Relaxed crystal structures

TiCu4As2P2 (I4/mmm), relaxed in r2SCAN+rVV10:
{"group": "I4/mmm", "cell": {"a": 3.58, "c": 20.9}, "sites": [["Ti", "2a", 0, 0, 0], ["Cu", "8g", 0, 0.5, 0.1213], ["As", "4e", 0, 0, 0.2012], ["P", "4e", 0, 0, 0.4479]]}

TiCu4As2P2 (R-3m), relaxed in r2SCAN+rVV10:
{"group": "R-3m", "cell": {"a": 3.788, "c": 67.921}, "sites": [["Ti", "6c", 0, 0, 0.0427], ["Cu", "6c", 0, 0, 0.3211], ["Cu", "6c", 0, 0, 0.4119], ["Cu", "6c", 0, 0, 0.2319], ["Cu", "6c", 0, 0, 0.1226], ["P", "6c", 0, 0, 0.356], ["P", "6c", 0, 0, 0.4462], ["As", "6c", 0, 0, 0.2687], ["As", "6c", 0, 0, 0.1575]]}

TiCu4As2P2 (P3m1), relaxed in r2SCAN+rVV10:
{"group": "P3m1", "cell": {"a": 3.777, "c": 22.817}, "sites": [["As", "1a", 0, 0, 0], ["Cu", "1a", 0, 0, 0.1045], ["P", "1b", "1/3", "2/3", 0.1352], ["Cu", "1c", "2/3", "1/3", 0.1714], ["Cu", "1b", "1/3", "2/3", 0.238], ["P", "1c", "2/3", "1/3", 0.2758], ["Cu", "1a", 0, 0, 0.3098], ["Cu", "1c", "2/3", "1/3", 0.3808], ["P", "1a", 0, 0, 0.4128], ["Ti", "1b", "1/3", "2/3", 0.4709], ["As", "1c", "2/3", "1/3", 0.5386], ["Ti", "1b", "1/3", "2/3", 0.6055], ["As", "1a", 0, 0, 0.6662], ["Cu", "1c", "2/3", "1/3", 0.7079], ["Cu", "1a", 0, 0, 0.7774], ["P", "1c", "2/3", "1/3", 0.8097], ["Cu", "1b", "1/3", "2/3", 0.8407], ["As", "1b", "1/3", "2/3", 0.9443]]}

TiCu4As2P2 (P3m1), relaxed in r2SCAN+rVV10:
{"group": "P3m1", "cell": {"a": 3.779, "c": 89.063}, "sites": [["As", "1a", 0, 0, 0], ["Cu", "1a", 0, 0, 0.0266], ["P", "1b", "1/3", "2/3", 0.0342], ["Cu", "1c", "2/3", "1/3", 0.043], ["Cu", "1b", "1/3", "2/3", 0.0603], ["As", "1c", "2/3", "1/3", 0.0711], ["Ti", "1a", 0, 0, 0.0879], ["P", "1b", "1/3", "2/3", 0.1031], ["Cu", "1c", "2/3", "1/3", 0.1112], ["Cu", "1b", "1/3", "2/3", 0.1294], ["P", "1c", "2/3", "1/3", 0.1382], ["Cu", "1a", 0, 0, 0.1472], ["Cu", "1c", "2/3", "1/3", 0.1645], ["As", "1a", 0, 0, 0.1752], ["Ti", "1b", "1/3", "2/3", 0.1921], ["P", "1c", "2/3", "1/3", 0.2073], ["Cu", "1a", 0, 0, 0.2153], ["Cu", "1c", "2/3", "1/3", 0.2335], ["P", "1a", 0, 0, 0.2424], ["Cu", "1b", "1/3", "2/3", 0.2513], ["Cu", "1a", 0, 0, 0.2687], ["As", "1b", "1/3", "2/3", 0.2793], ["Ti", "1c", "2/3", "1/3", 0.2962], ["P", "1a", 0, 0, 0.3114], ["Cu", "1b", "1/3", "2/3", 0.3194], ["Cu", "1a", 0, 0, 0.3376], ["P", "1b", "1/3", "2/3", 0.3467], ["Cu", "1c", "2/3", "1/3", 0.3551], ["Cu", "1b", "1/3", "2/3", 0.3729], ["As", "1c", "2/3", "1/3", 0.3834], ["Ti", "1a", 0, 0, 0.3991], ["As", "1b", "1/3", "2/3", 0.4161], ["Ti", "1a", 0, 0, 0.4335], ["P", "1c", "2/3", "1/3", 0.4483], ["Cu", "1b", "1/3", "2/3", 0.4566], ["Cu", "1c", "2/3", "1/3", 0.4747], ["P", "1b", "1/3", "2/3", 0.4834], ["Cu", "1a", 0, 0, 0.4928], ["Cu", "1b", "1/3", "2/3", 0.5101], ["P", "1a", 0, 0, 0.5192], ["Cu", "1c", "2/3", "1/3", 0.5283], ["Cu", "1a", 0, 0, 0.5463], ["P", "1c", "2/3", "1/3", 0.5545], ["Ti", "1b", "1/3", "2/3", 0.5696], ["As", "1a", 0, 0, 0.5866], ["Cu", "1c", "2/3", "1/3", 0.5973], ["Cu", "1a", 0, 0, 0.6146], ["P", "1c", "2/3", "1/3", 0.6235], ["Cu", "1b", "1/3", "2/3", 0.6324], ["Cu", "1c", "2/3", "1/3", 0.6506], ["P", "1b", "1/3", "2/3", 0.6587], ["Ti", "1a", 0, 0, 0.6739], ["As", "1c", "2/3", "1/3", 0.6908], ["Cu", "1b", "1/3", "2/3", 0.7015], ["Cu", "1c", "2/3", "1/3", 0.7188], ["P", "1b", "1/3", "2/3", 0.7277], ["Cu", "1a", 0, 0, 0.7366], ["Cu", "1b", "1/3", "2/3", 0.7548], ["P", "1a", 0, 0, 0.7629], ["Ti", "1c", "2/3", "1/3", 0.7781], ["As", "1b", "1/3", "2/3", 0.7949], ["Cu", "1a", 0, 0, 0.8058], ["Cu", "1b", "1/3", "2/3", 0.823], ["P", "1a", 0, 0, 0.8319], ["Cu", "1c", "2/3", "1/3", 0.8397], ["As", "1c", "2/3", "1/3", 0.8665], ["As", "1a", 0, 0, 0.8807], ["As", "1b", "1/3", "2/3", 0.9063], ["As", "1c", "2/3", "1/3", 0.9206], ["As", "1a", 0, 0, 0.9462], ["As", "1b", "1/3", "2/3", 0.9604], ["As", "1c", "2/3", "1/3", 0.9858]]}

TiCu4As2P2 (P2/m), relaxed in r2SCAN+rVV10:
{"group": "P2/m", "cell": {"a": 6.666, "b": 3.777, "c": 5.672, "beta": 82.61}, "sites": [["Ti", "1a", 0, 0, 0], ["As", "2m", 0.3709, 0, 0.1738], ["P", "2n", 0.8537, 0.5, 0.2753], ["Cu", "2m", 0.6753, 0, 0.3801], ["Cu", "2n", 0.185, 0.5, 0.3073]]}

TiCu4As2P2 (P-3m1), relaxed in r2SCAN+rVV10:
{"group": "P-3m1", "cell": {"a": 3.754, "c": 45.435}, "sites": [["Ti", "2d", "1/3", "2/3", 0.0739], ["Ti", "2d", "1/3", "2/3", 0.3526], ["Cu", "2c", 0, 0, 0.1542], ["Cu", "2c", 0, 0, 0.2621], ["Cu", "2c", 0, 0, 0.3949], ["Cu", "2d", "1/3", "2/3", 0.0148], ["Cu", "2d", "1/3", "2/3", 0.1909], ["Cu", "2d", "1/3", "2/3", 0.2935], ["Cu", "2d", "1/3", "2/3", 0.776], ["Cu", "2d", "1/3", "2/3", 0.8809], ["As", "2c", 0, 0, 0.3174], ["As", "2c", 0, 0, 0.4472], ["As", "2d", "1/3", "2/3", 0.4747], ["As", "2d", "1/3", "2/3", 0.9611], ["P", "2c", 0, 0, 0.1026], ["P", "2d", "1/3", "2/3", 0.2429], ["P", "2d", "1/3", "2/3", 0.6186], ["P", "2d", "1/3", "2/3", 0.8279]]}

TiCu4As2P2 (P-3m1), relaxed in r2SCAN+rVV10:
{"group": "P-3m1", "cell": {"a": 3.755, "c": 23.132}, "sites": [["Ti", "2c", 0, 0, 0.1246], ["Cu", "2d", "1/3", "2/3", 0.9647], ["Cu", "2c", 0, 0, 0.2405], ["Cu", "2d", "1/3", "2/3", 0.6975], ["Cu", "2d", "1/3", "2/3", 0.3697], ["P", "2d", "1/3", "2/3", 0.0672], ["P", "2c", 0, 0, 0.3397], ["As", "2d", "1/3", "2/3", 0.8074], ["As", "2d", "1/3", "2/3", 0.4724]]}

TiCu4As2P2 (R-3m), relaxed in r2SCAN+rVV10:
{"group": "R-3m", "cell": {"a": 3.767, "c": 69.419}, "sites": [["Ti", "6c", 0, 0, 0.2874], ["Cu", "6c", 0, 0, 0.3239], ["Cu", "6c", 0, 0, 0.4131], ["Cu", "6c", 0, 0, 0.1023], ["Cu", "6c", 0, 0, 0.2099], ["P", "6c", 0, 0, 0.3574], ["P", "6c", 0, 0, 0.4466], ["As", "6c", 0, 0, 0.066], ["As", "6c", 0, 0, 0.1758]]}
